Relaxed structures from a DFT study of the (321) twin boundary in rutile TiO2

They can include metastable forms and reference structures, such as a clean host or a free molecule. Learned potentials proposed many of the starting structures, and made any amorphous part.

One form of the boundary (112 O and 56 Ti atoms), relaxed in r2SCAN:
168
Lattice="7.1395 0 0 -0.5162 7.466 0 0 0 33.5862" pbc="T T T"
O 2.104 0.756 0.03
O 0.902 3.253 0.21
Ti 2.686 2.523 0.536
Ti 6.316 2.552 0.705
O 4.51 1.797 0.957
O 3.288 4.299 1.133
O 0.36 5.792 1.24
O 6.826 0.838 1.369
Ti 5.025 0.124 1.707
Ti 1.482 0.011 1.761
O 2.776 6.852 2.124
O 2.067 1.88 2.312
O 6.312 3.392 2.393
O 5.086 5.886 2.584
Ti 3.345 5.111 2.968
Ti -0.296 5.168 2.971
O 1.55 4.427 3.356
O 5.151 0.96 3.515
O 0.368 6.931 3.515
O 3.884 3.453 3.657
Ti 2.017 2.7 3.97
Ti 5.635 2.75 4.253
O 0.345 2.027 4.542
O 6.218 4.519 4.704
O 3.353 5.963 4.728
O 2.698 1.052 4.894
Ti 4.657 0.117 5.111
Ti 0.941 0.26 5.365
O 5.833 7.145 5.729
O 4.856 2.065 5.777
O 2.49 3.518 5.946
O 0.973 6.039 6.105
Ti 6.434 5.114 6.637
Ti 2.689 5.255 6.593
Ti 3.114 1.894 6.747
O 1.318 1.259 7.032
O 4.546 5.232 7.031
O 3.358 7.431 6.974
O -0.184 3.531 7.144
O 5.937 0.993 8.397
Ti 0.135 2.102 8.397
O 3.447 2.516 8.397
O 2.318 5.211 8.397
O 6.435 6.018 8.397
Ti 4.608 6.744 8.397
O -0.184 3.531 9.649
O 1.318 1.259 9.761
O 4.546 5.232 9.763
O 3.358 7.431 9.819
Ti 3.114 1.894 10.046
Ti 6.434 5.114 10.156
Ti 2.689 5.255 10.201
O 0.973 6.039 10.688
O 2.49 3.518 10.847
O 4.856 2.065 11.016
O 5.833 7.145 11.064
Ti 0.941 0.26 11.428
Ti 4.657 0.117 11.682
O 2.698 1.052 11.899
O 6.218 4.519 12.089
O 3.353 5.963 12.065
O 0.345 2.027 12.251
Ti 5.635 2.75 12.54
Ti 2.017 2.7 12.823
O 3.884 3.453 13.136
O 5.151 0.96 13.278
O 0.368 6.931 13.279
O 1.55 4.427 13.437
Ti 3.345 5.111 13.825
Ti -0.296 5.168 13.823
O 5.086 5.886 14.209
O 6.312 3.392 14.4
O 2.067 1.88 14.481
O 2.776 6.852 14.669
Ti 1.482 0.011 15.032
Ti 5.025 0.124 15.086
O 6.826 0.838 15.424
O 0.36 5.792 15.553
O 3.288 4.299 15.66
O 4.51 1.797 15.836
Ti 6.316 2.552 16.088
Ti 2.686 2.523 16.257
O 0.902 3.253 16.583
O 2.104 0.756 16.763
O 4.519 6.71 16.823
O 5.721 4.213 17.003
Ti 3.937 4.943 17.329
Ti 0.307 4.914 17.498
O 2.113 5.669 17.75
O 3.335 3.167 17.927
O 6.263 1.674 18.033
O -0.203 6.628 18.162
Ti 1.599 7.342 18.5
Ti 5.141 7.455 18.554
O 3.847 0.614 18.917
O 4.556 5.586 19.105
O 0.311 4.074 19.186
O 1.537 1.58 19.377
Ti 6.919 2.298 19.764
Ti 3.278 2.355 19.761
O 5.074 3.039 20.149
O 6.255 0.535 20.308
O 1.472 6.506 20.309
O 2.739 4.013 20.45
Ti 4.606 4.766 20.763
Ti 0.988 4.716 21.046
O 6.278 5.439 21.335
O 3.27 1.503 21.521
O 0.405 2.947 21.497
O 3.926 6.414 21.688
Ti 1.967 7.349 21.904
Ti 5.682 7.206 22.158
O 0.79 0.321 22.522
O 1.767 5.401 22.57
O 4.133 3.948 22.739
O 5.65 1.427 22.899
Ti 3.934 2.211 23.386
Ti 0.19 2.352 23.43
Ti 3.509 5.572 23.54
O 3.265 0.035 23.767
O 2.078 2.234 23.824
O 5.305 6.207 23.825
O 6.807 3.935 23.937
Ti 2.016 0.722 25.19
O 0.189 1.448 25.19
O 4.305 2.255 25.19
O 3.177 4.95 25.19
Ti 6.489 5.364 25.19
O 0.687 6.473 25.19
O 6.807 3.935 26.442
O 3.265 0.035 26.612
O 2.078 2.234 26.556
O 5.305 6.207 26.554
Ti 3.509 5.572 26.839
Ti 0.19 2.352 26.95
Ti 3.934 2.211 26.994
O 5.65 1.427 27.481
O 4.133 3.948 27.64
O 1.767 5.401 27.81
O 0.79 0.321 27.857
Ti 5.682 7.206 28.221
Ti 1.967 7.349 28.475
O 3.926 6.414 28.692
O 3.27 1.503 28.858
O 0.405 2.947 28.883
O 6.278 5.439 29.044
Ti 0.988 4.716 29.333
Ti 4.606 4.766 29.616
O 2.739 4.013 29.929
O 6.255 0.535 30.072
O 1.472 6.506 30.071
O 5.074 3.039 30.23
Ti 6.919 2.298 30.616
Ti 3.278 2.355 30.618
O 1.537 1.58 31.002
O 0.311 4.074 31.193
O 4.556 5.586 31.274
O 3.847 0.614 31.462
Ti 5.141 7.455 31.825
Ti 1.599 7.342 31.88
O -0.203 6.628 32.217
O 6.263 1.674 32.346
O 3.335 3.167 32.453
O 2.113 5.669 32.629
Ti 0.307 4.914 32.882
Ti 3.937 4.943 33.051
O 5.721 4.213 33.376
O 4.519 6.71 33.556

One form of the boundary (100 O and 50 Ti atoms), relaxed in r2SCAN:
150
Lattice="7.1395 0 0 -0.5162 7.466 0 0.4345 2.1295 30.2302" pbc="T T T"
Ti -0.258 3.733 0
Ti 3.312 3.733 0
O 5.113 3.002 0.392
O 3.903 5.504 0.551
O 0.999 7.006 0.616
O 0.289 2.039 0.794
Ti 2.083 1.305 1.219
Ti 5.671 1.328 1.219
O 3.903 0.593 1.561
O 2.677 3.089 1.723
O -0.218 4.576 1.786
O 5.704 7.08 1.941
Ti 0.359 6.289 2.258
Ti 3.941 6.341 2.3
O 2.173 5.633 2.737
O 1.435 0.683 2.898
O 5.724 2.154 2.999
O 4.498 4.664 3.117
Ti 2.699 3.914 3.508
Ti 6.213 3.913 3.627
O 0.957 3.238 3.957
O -0.272 5.714 4.055
O 4.047 7.215 4.119
O 3.298 2.222 4.241
Ti 1.387 1.499 4.682
Ti 4.964 1.534 4.712
O 6.884 0.863 5.222
O 5.598 3.327 5.281
O 2.89 4.692 5.291
O 1.612 7.304 5.369
Ti 0.009 6.327 5.807
Ti 3.533 6.333 5.766
O 4.384 0.827 6.497
O 1.957 2.234 6.546
O 5.314 6.113 6.452
O 0.402 4.717 6.575
Ti 2.225 4.01 7.193
Ti 5.854 3.95 7.397
O 2.607 6.212 7.378
Ti 2.455 0.582 7.5
O 0.155 7.375 7.536
Ti 5.486 7.928 7.641
O 6.246 2.266 7.791
O 4.046 4.064 7.814
O 1.544 3.904 8.795
O 6.181 4.744 9.077
O 4.958 7.194 9.15
O 2.702 0.939 9.172
Ti 4.293 4.948 9.859
Ti 0.748 5.063 10.041
O 2.59 5.85 10.177
O 6.748 1.829 10.545
O 3.968 3.401 10.51
O 0.3 6.842 10.537
Ti 2.1 7.581 10.901
Ti 5.637 7.638 10.969
O 5.069 5.697 11.438
O 3.822 8.237 11.4
O 0.772 4.237 11.605
O 2.043 1.76 11.796
Ti 0.172 2.397 12.183
Ti 3.751 2.5 12.207
O 5.58 3.201 12.62
O 6.251 8.139 12.741
O 2.023 6.662 12.789
O 3.243 4.178 12.987
Ti 5.071 4.929 13.248
Ti 1.491 4.922 13.469
O 6.772 5.62 13.707
O 0.877 3.142 13.939
O 3.773 1.637 13.986
O 4.46 6.587 14.106
Ti 2.672 7.353 14.442
Ti 6.201 7.308 14.595
O 0.853 8.055 14.894
O 4.992 4.038 15.143
O 2.066 5.557 15.088
O 6.204 1.54 15.336
Ti 0.856 2.287 15.635
Ti 4.386 2.242 15.788
O 2.598 3.008 16.124
O 3.285 7.959 16.245
O 6.181 6.454 16.292
O 0.286 3.976 16.523
Ti 5.567 4.673 16.761
Ti 1.987 4.666 16.983
O 3.815 5.417 17.244
O 5.035 2.934 17.441
O 0.807 1.457 17.489
O 1.478 6.395 17.61
Ti 3.307 7.095 18.023
Ti 6.886 7.198 18.047
O 5.015 7.836 18.434
O 6.285 5.359 18.625
O 3.236 1.359 18.83
O 1.989 3.899 18.792
Ti 1.421 1.957 19.261
Ti 4.958 2.014 19.329
O 6.757 2.753 19.693
O 3.089 6.195 19.72
O 0.31 7.767 19.685
O 4.468 3.745 20.054
Ti 6.309 4.532 20.189
Ti 2.765 4.648 20.372
O 2.1 2.401 21.08
O 4.356 8.657 21.058
O 0.877 4.852 21.153
O 5.514 5.692 21.435
O 3.012 5.531 22.416
O 0.812 7.33 22.439
Ti 1.572 1.667 22.59
O 6.902 2.22 22.694
Ti 4.602 9.013 22.73
Ti 1.204 5.646 22.833
O 4.45 3.383 22.852
Ti 4.833 5.586 23.037
O 6.655 4.879 23.655
O 5.101 7.361 23.684
O 2.674 8.769 23.733
O 1.743 3.483 23.779
Ti 7.049 3.269 24.423
Ti 3.525 3.263 24.465
O 5.446 2.291 24.861
O 4.168 4.904 24.939
O 1.46 6.268 24.95
O 0.174 8.733 25.009
Ti 2.094 8.062 25.519
Ti 5.671 8.096 25.548
O 3.76 7.374 25.989
O 3.011 2.38 26.111
O 7.329 3.882 26.175
O 6.101 6.358 26.273
Ti 0.844 5.683 26.604
Ti 4.359 5.681 26.722
O 2.56 4.931 27.113
O 1.334 7.441 27.231
O 5.622 8.913 27.332
O 4.885 3.962 27.493
Ti 3.117 3.254 27.93
Ti 6.698 3.307 27.972
O 1.354 2.515 28.289
O 7.276 5.02 28.444
O 4.381 6.506 28.508
O 3.155 9.002 28.669
Ti 1.387 8.267 29.011
Ti 4.975 8.29 29.011
O 6.769 7.556 29.436
O 6.059 2.59 29.615
O 3.155 4.092 29.68
O 1.945 6.593 29.838

One form of the boundary (108 O and 54 Ti atoms), relaxed in r2SCAN:
162
Lattice="7.1395 0 0 -0.5162 7.466 0 0.6356 3.5298 32.4101" pbc="T T T"
Ti -0.258 3.733 0
Ti 3.312 3.733 0
O 5.117 3.001 0.358
O 3.911 5.495 0.568
O 0.959 7.018 0.613
O 0.293 2.056 0.805
Ti 2.063 1.268 1.159
Ti 5.659 1.296 1.159
O 3.893 0.576 1.523
O 2.704 3.084 1.729
O -0.26 4.607 1.784
O 5.679 7.1 2.008
Ti 3.885 6.338 2.308
Ti 0.329 6.407 2.478
O 2.151 5.623 2.734
O 1.492 0.673 2.887
O 5.678 2.178 2.952
O 4.463 4.679 3.166
Ti 6.313 3.923 3.415
Ti 2.746 3.896 3.48
O 0.929 3.218 3.86
O -0.282 5.689 4.085
O 3.878 7.213 4.134
O 3.271 2.245 4.296
Ti 5.039 1.435 4.687
Ti 1.457 1.563 4.747
O 6.868 0.794 4.996
O 5.593 3.268 5.273
O 2.729 4.772 5.402
O 1.495 7.316 5.491
Ti 3.301 6.637 5.875
Ti -0.238 6.633 6.028
O 5.092 5.84 6.271
O 4.609 0.794 6.431
O 1.607 2.475 6.368
O 0.22 4.891 6.729
Ti 5.54 4.107 6.834
Ti 2.007 4.067 6.972
O 2.479 6.198 7.615
O 6.728 7.593 7.593
O 3.836 3.839 7.757
O 6.268 2.799 8.071
Ti 5.949 0.931 8.532
O 3.97 1.403 8.981
O 1.707 3.174 9.008
O 4.72 6.718 9.217
Ti 2.874 7.004 9.154
O 0.189 5.221 9.391
Ti 3.479 3.084 9.534
Ti 7.101 3.429 9.718
O 6.546 1.517 10.222
O 5.1 4.008 10.173
O 2.836 5.387 10.327
O 1.526 7.556 10.384
Ti 4.659 5.623 10.95
Ti 0.871 5.777 10.974
O 6.306 6.507 11.443
O 3.239 2.549 11.48
O 0.508 3.956 11.504
O 3.984 7.559 11.66
Ti 5.648 8.234 12.046
Ti 2.104 8.245 12.132
O 0.899 1.47 12.52
O 4.461 4.956 12.704
O 1.626 6.46 12.711
O 5.711 2.473 12.834
Ti 3.852 3.168 13.232
Ti 0.323 3.141 13.31
O 2.11 3.9 13.679
O 2.816 8.887 13.816
O 5.688 7.386 13.893
O 6.922 4.87 14.051
Ti 1.55 5.611 14.416
Ti 5.121 5.602 14.487
O 3.32 6.322 14.851
O 4.531 3.815 14.978
O 0.299 2.324 15.065
O 1.003 7.298 15.253
Ti 6.33 8.022 15.571
Ti 2.762 8.008 15.66
O 4.529 8.75 16.004
O 5.749 6.247 16.154
O 1.51 4.749 16.256
O 2.73 2.246 16.406
Ti 4.497 2.988 16.75
Ti 0.929 2.974 16.84
O 6.256 3.698 17.157
O 6.96 8.672 17.345
O 2.728 7.18 17.432
O 3.939 4.674 17.559
Ti 2.138 5.394 17.923
Ti 5.709 5.385 17.994
O 0.336 6.126 18.359
O 1.571 3.61 18.517
O 4.443 2.109 18.594
O 5.149 7.095 18.731
Ti 6.936 7.855 19.1
Ti 3.407 7.828 19.178
O 1.548 8.523 19.576
O 5.633 4.536 19.699
O 2.798 6.04 19.706
O 6.36 9.526 19.89
Ti 5.155 2.75 20.278
Ti 1.611 2.762 20.364
O 3.275 3.437 20.75
O 6.751 7.04 20.906
O 4.02 8.447 20.93
O 0.952 4.489 20.967
Ti 6.388 5.218 21.436
Ti 2.6 5.373 21.46
O 5.733 3.439 22.026
O 4.423 5.609 22.083
O 2.159 6.988 22.237
O 0.713 9.479 22.188
Ti 0.158 7.567 22.692
Ti 3.78 7.911 22.876
O 7.07 5.775 23.019
O 2.539 4.278 23.193
Ti 4.385 3.992 23.256
O 5.552 7.822 23.402
O 3.289 9.592 23.429
Ti 1.31 10.065 23.878
O 0.991 8.197 24.339
O 3.423 7.156 24.653
O 0.531 3.403 24.817
O 4.78 4.798 24.795
Ti 5.252 6.929 25.438
Ti 1.718 6.889 25.576
O 7.039 6.105 25.681
O 5.652 8.521 26.042
O 2.65 10.202 25.979
O 2.167 5.156 26.14
Ti 7.497 4.362 26.382
Ti 3.958 4.359 26.535
O 5.764 3.68 26.919
O 4.53 6.224 27.008
O 1.666 7.728 27.137
O 0.391 10.202 27.414
Ti 5.802 9.433 27.663
Ti 2.22 9.561 27.723
O 3.988 8.751 28.114
O 3.381 3.783 28.276
O 0.401 5.307 28.325
O 6.33 7.777 28.55
Ti 4.513 7.1 28.93
Ti 0.946 7.073 28.995
O 2.796 6.317 29.244
O 1.581 8.818 29.458
O 5.767 10.323 29.523
O 5.108 5.373 29.676
Ti 6.929 4.588 29.932
Ti 3.374 4.658 30.102
O 1.58 3.896 30.402
O 7.519 6.389 30.626
O 4.555 7.911 30.681
O 3.366 10.42 30.887
Ti 1.6 9.7 31.251
Ti 5.196 9.728 31.251
O 6.966 8.94 31.605
O 6.3 3.978 31.797
O 3.347 5.501 31.842
O 2.142 7.995 32.052

The cleaved cell (112 O and 56 Ti atoms), relaxed in r2SCAN:
168
Lattice="7.1395 0 0 -0.5162 7.466 0 0 0 46.5862" pbc="T T F"
O 4.961 2.15 6.553
O 5.86 7.375 6.552
Ti 4.676 0.417 7.178
O 2.514 1.175 7.268
Ti 0.737 0.459 7.408
O 3.293 6.225 7.561
O 6.258 4.579 7.739
O 0.316 2.144 7.921
Ti 5.567 2.917 8.054
Ti 2.153 2.662 8.505
O 3.805 3.574 8.537
O 5.084 1.023 8.813
O 0.347 6.951 8.923
O 1.53 4.444 8.969
Ti 3.238 5.372 9.103
Ti -0.337 5.109 9.375
O 5.045 5.933 9.761
O 6.239 3.417 10.018
O 2.11 1.862 10.083
O 2.75 6.866 10.254
Ti 5.048 0.072 10.694
Ti 0.954 7.443 10.808
O 6.819 0.841 10.995
O 0.361 5.783 11.214
O 3.295 4.27 11.281
O 4.505 1.78 11.443
Ti 6.283 2.559 11.695
Ti 2.734 2.584 11.872
O 0.891 3.236 12.178
O 2.092 0.743 12.396
O 4.527 6.71 12.414
O 5.724 4.202 12.629
Ti 3.909 4.956 12.889
Ti 0.306 4.893 13.095
O 2.123 5.661 13.368
O 3.338 3.163 13.549
O 6.269 1.657 13.645
O -0.204 6.609 13.791
Ti 1.623 7.325 14.162
Ti 5.184 7.43 14.193
O 3.851 0.6 14.533
O 4.559 5.581 14.716
O 0.325 4.057 14.807
O 1.543 1.564 14.999
Ti 3.288 2.343 15.381
Ti 6.923 2.3 15.363
O 5.079 3.028 15.759
O 6.258 0.522 15.925
O 1.48 6.49 15.934
O 2.748 3.999 16.073
Ti 4.598 4.765 16.353
Ti 0.978 4.696 16.675
O 6.283 5.425 16.951
O 3.276 1.486 17.141
O 0.407 2.93 17.115
O 3.93 6.396 17.308
Ti 1.973 7.337 17.539
Ti 5.685 7.181 17.787
O 0.793 0.303 18.142
O 1.771 5.381 18.193
O 4.138 3.925 18.366
O 5.655 1.407 18.52
Ti 3.94 2.19 19.007
Ti 0.193 2.336 19.05
Ti 3.512 5.538 19.155
O 3.269 0.018 19.387
O 2.08 2.215 19.444
O 5.31 6.188 19.444
O 6.812 3.918 19.558
Ti 2.018 0.707 20.812
O 0.192 1.431 20.811
O 4.308 2.237 20.812
O 3.179 4.934 20.811
Ti 6.493 5.347 20.812
O 0.69 6.456 20.811
O 6.809 3.918 22.064
O 3.268 0.018 22.234
O 2.08 2.218 22.178
O 5.308 6.191 22.174
Ti 3.512 5.557 22.458
Ti 3.938 2.196 22.615
Ti 0.193 2.336 22.572
O 5.653 1.411 23.103
O 4.136 3.932 23.261
O 1.77 5.385 23.43
O 0.793 0.304 23.478
Ti 5.684 7.19 23.844
Ti 1.968 7.332 24.096
O 3.929 6.398 24.313
O 3.273 1.486 24.479
O 0.408 2.931 24.503
O 6.28 5.423 24.666
Ti 0.993 4.7 24.954
Ti 4.609 4.752 25.237
O 2.741 3.997 25.55
O 6.258 0.519 25.693
O 1.474 6.49 25.691
O 5.076 3.024 25.85
Ti 3.284 2.337 26.234
Ti 6.923 2.283 26.238
O 1.54 1.565 26.623
O 0.312 4.059 26.814
O 4.558 5.57 26.897
O 3.85 0.599 27.082
Ti 5.146 7.442 27.447
Ti 1.601 7.329 27.503
O -0.201 6.614 27.839
O 6.265 1.659 27.966
O 3.339 3.154 28.073
O 2.115 5.654 28.251
Ti 0.31 4.9 28.502
Ti 3.94 4.929 28.671
O 5.723 4.199 28.998
O 2.109 0.74 29.235
O 4.52 6.696 29.18
O 0.905 3.238 29.415
Ti 2.684 2.504 29.731
Ti 6.315 2.545 29.921
O 4.512 1.783 30.167
O 3.29 4.286 30.343
O 0.359 5.776 30.448
O 6.828 0.823 30.579
Ti 5.016 0.111 30.913
Ti 1.467 0.001 30.982
O 2.779 6.837 31.341
O 2.066 1.869 31.513
O 6.316 3.379 31.6
O 5.086 5.871 31.797
Ti 3.354 5.096 32.163
Ti -0.282 5.173 32.184
O 1.553 4.419 32.563
O 5.15 0.942 32.728
O 0.371 6.911 32.715
O 3.887 3.437 32.86
Ti 2.01 2.688 33.164
Ti 5.628 2.724 33.445
O 0.345 2.021 33.743
O 6.219 4.504 33.923
O 3.372 5.934 33.963
O 2.697 1.043 34.089
Ti 4.665 0.104 34.339
Ti 0.953 0.284 34.632
O 5.842 7.119 34.92
O 4.869 2.051 34.985
O 2.505 3.536 35.145
O 0.993 6.039 35.352
Ti 6.421 5.127 35.799
Ti 2.731 5.26 35.793
Ti 3.096 1.893 35.935
O 1.29 1.273 36.216
O 3.331 7.421 36.178
O 4.571 5.246 36.307
O -0.122 3.588 36.388
O 3.534 2.471 37.554
O 6.48 6.04 37.602
O 5.892 0.937 37.67
Ti 0.026 2.173 37.666
O 2.46 5.174 37.674
Ti 4.506 6.821 37.734
O 1.277 1.545 38.879
O 6.527 3.409 38.926
O 3.719 0.072 39.029
Ti 2.995 1.806 39.128
Ti 6.539 5.155 39.179
Ti 2.712 5.19 39.45
O 4.718 5.657 39.388
O 3.03 3.49 40.001
O 1.004 5.567 40.034

The cleaved cell (112 O and 56 Ti atoms), relaxed in r2SCAN:
168
Lattice="7.1395 0 0 -0.5162 7.466 0 0 0 46.5862" pbc="T T F"
O 0.841 6.525 6.672
O 4.92 2.119 7.23
O 1.937 3.712 7.193
O 5.469 7.217 7.254
Ti 0.499 0.248 7.78
Ti 1.316 5.234 7.823
Ti 4.414 0.404 7.908
O 2.543 1.078 7.876
O 6.525 4.551 8.349
O 3.041 6.078 8.337
O 0.274 2.025 8.467
Ti 5.65 2.881 8.641
Ti 2.125 2.616 8.694
O 3.853 3.542 9.217
O 0.348 6.838 9.367
O 4.99 1.028 9.491
O 1.522 4.476 9.693
Ti 3.324 5.157 9.978
Ti 6.751 5.08 10.224
O 5.046 5.933 10.389
O 2.07 1.885 10.635
O 6.203 3.388 10.64
O 2.73 6.875 10.91
Ti 1.516 0.088 11.243
Ti 4.999 0.151 11.298
O 6.782 0.864 11.571
O 3.279 4.319 11.844
O 0.335 5.856 11.793
O 4.474 1.807 12.07
Ti 2.627 2.594 12.295
Ti 6.264 2.521 12.371
O 0.869 3.285 12.752
O 2.041 0.786 12.932
O 4.502 6.725 13.021
O 5.693 4.232 13.214
Ti 3.907 4.929 13.553
Ti 0.294 4.933 13.704
O 2.088 5.697 13.943
O 3.293 3.194 14.113
O 6.247 1.687 14.215
O -0.231 6.647 14.373
Ti 1.574 7.377 14.681
Ti 5.119 7.447 14.743
O 3.818 0.64 15.093
O 4.525 5.61 15.305
O 0.292 4.087 15.377
O 1.511 1.597 15.568
Ti 3.252 2.396 15.886
Ti 6.892 2.314 15.991
O 5.053 3.063 16.331
O 6.227 0.559 16.499
O 1.456 6.528 16.493
O 2.715 4.035 16.641
Ti 4.592 4.779 16.979
Ti 0.99 4.747 17.23
O 6.257 5.46 17.524
O 3.252 1.533 17.705
O 0.382 2.968 17.686
O 3.906 6.438 17.877
Ti 1.962 7.389 18.078
Ti 5.671 7.226 18.354
O 0.775 0.344 18.705
O 1.749 5.421 18.76
O 4.117 3.978 18.919
O 5.631 1.451 19.087
Ti 3.912 2.237 19.555
Ti 0.169 2.374 19.625
Ti 3.481 5.608 19.732
O 3.247 0.059 19.95
O 2.059 2.259 20.009
O 5.287 6.232 20.015
O 6.786 3.958 20.125
Ti 2 0.749 21.377
O 0.172 1.471 21.378
O 4.285 2.277 21.369
O 3.161 4.974 21.377
Ti 6.474 5.388 21.377
O 0.672 6.498 21.377
O 6.794 3.96 22.63
O 2.062 2.259 22.742
O 5.292 6.232 22.742
O 3.252 0.063 22.798
Ti 3.496 5.588 23.031
Ti 0.177 2.38 23.142
Ti 3.924 2.232 23.169
O 5.637 1.451 23.666
O 4.12 3.97 23.823
O 0.777 0.346 24.045
O 1.754 5.426 23.995
Ti 5.668 7.228 24.405
Ti 1.954 7.376 24.659
O 3.913 6.438 24.879
O 3.258 1.528 25.044
O 0.393 2.974 25.069
O 6.266 5.466 25.232
Ti 0.976 4.744 25.522
Ti 4.593 4.795 25.814
O 2.729 4.04 26.116
O 6.244 0.562 26.261
O 1.461 6.533 26.257
O 5.062 3.067 26.418
Ti 6.912 2.32 26.803
Ti 3.271 2.378 26.797
O 1.527 1.609 27.189
O 0.3 4.102 27.378
O 4.547 5.615 27.468
O 3.838 0.643 27.647
Ti 5.654 0.017 28.015
Ti 1.595 7.365 28.067
O -0.212 6.658 28.408
O 6.252 1.704 28.534
O 3.328 3.2 28.641
O 2.104 5.697 28.818
Ti 0.298 4.934 29.066
Ti 3.935 4.982 29.257
O 5.712 4.244 29.566
O 2.104 0.787 29.798
O 4.503 6.745 29.75
O 0.893 3.279 29.981
Ti 2.687 2.557 30.288
Ti 6.308 2.574 30.485
O 4.499 1.826 30.741
O 3.286 4.326 30.918
O 0.357 5.807 31.012
O 6.814 0.865 31.137
Ti 1.462 0.039 31.522
Ti 4.995 0.147 31.502
O 2.769 6.881 31.923
O 2.044 1.915 32.081
O 6.308 3.419 32.172
O 5.088 5.911 32.351
Ti -0.285 5.216 32.743
Ti 3.355 5.125 32.771
O 1.554 4.484 33.15
O 0.345 6.985 33.246
O 5.123 0.988 33.311
O 3.864 3.473 33.455
Ti 2.01 2.712 33.717
Ti 5.665 2.739 34.01
O 0.332 2.084 34.321
O 6.203 4.526 34.49
O 3.47 5.966 34.555
O 2.688 1.145 34.68
Ti 4.645 0.184 34.955
Ti 0.973 0.256 35.165
O 5.819 7.143 35.433
O 4.9 2.12 35.604
O 1.052 6.056 35.658
O 2.515 3.638 35.863
Ti 6.223 5.18 36.341
Ti 2.708 5.401 36.379
Ti 3.15 2.016 36.563
O 3.229 7.445 36.723
O 1.3 1.231 36.826
O 4.556 5.271 37.177
O -0.2 3.784 37.308
O -0.347 6.27 37.69
O 2.04 5.535 38.128
O 3.332 1.93 38.296
Ti 3.022 0.024 38.647
Ti 0.545 1.624 38.585
O 6.109 0.858 38.783
Ti 0.44 4.711 38.812
Ti 5.301 6.463 38.854
O 1.507 0.379 39.52
O 0.844 3.132 39.571
O 3.687 6.802 39.725
O 6.23 5.368 39.914
